Relaxed point defects in NbAlPt (Cmcm)

Each is one defect in a periodic cell, named by the atoms that it adds and removes. Nearby atoms may have rearranged, and its site needn't be the most stable one. Unless it was free, the lattice is the bulk crystal's, which may come from another functional.

One Pt vacancy (Al16Nb16Pt15, net moment 1 μB), relaxed in r2SCAN:
47
Lattice="-5.2338 0 8.2138 -5.2338 0 -8.2138 5.2338 -8.7688 0" pbc="T T T"
Pt -1.18 -8.07 -6.161
Al -2.565 -5.973 -6.161
Pt -3.92 -3.726 -6.161
Al -5.139 -1.551 -6.161
Nb -0.029 -5.825 -4.573
Nb -2.627 -1.463 -4.632
Al 0.075 -8.761 -4.095
Al -2.604 -4.381 -4.093
Nb -2.586 -7.317 -3.59
Nb -5.196 -2.928 -3.597
Pt 1.314 -5.086 -2.076
Pt -6.529 -0.729 -2.08
Al 0.022 -7.209 -2.041
Pt -3.92 -5.086 -2.032
Pt -1.28 -5.086 -2.013
Al -2.596 -2.852 -1.995
Pt -3.885 -0.725 -1.999
Pt -1.295 -0.729 -2.027
Nb -2.6 -7.323 -0.547
Nb 2.647 -7.317 -0.517
Nb -5.223 -2.912 -0.504
Nb 0.038 -2.928 -0.511
Al -5.159 -8.761 -0.013
Al -0.021 -8.757 0.017
Al -7.838 -4.381 -0.014
Al -2.606 -4.553 0.157
Nb 0.046 -5.871 0.536
Nb -5.263 -5.825 0.466
Nb -7.861 -1.463 0.524
Nb -2.584 -1.472 0.539
Pt 1.378 -8.088 2.053
Pt -1.359 -7.923 2.053
Al -3.762 -7.668 2.053
Pt -6.515 -3.698 2.053
Pt -3.935 -3.636 2.053
Pt -1.265 -3.629 2.053
Al -5.28 -1.54 2.053
Nb 0.046 -5.871 3.57
Nb -2.584 -1.472 3.568
Al -2.606 -4.553 3.95
Al -0.021 -8.757 4.089
Nb -5.223 -2.912 4.61
Nb -2.6 -7.323 4.654
Al 0.022 -7.209 6.148
Pt -1.28 -5.086 6.119
Al -2.596 -2.852 6.101
Pt -3.885 -0.725 6.105
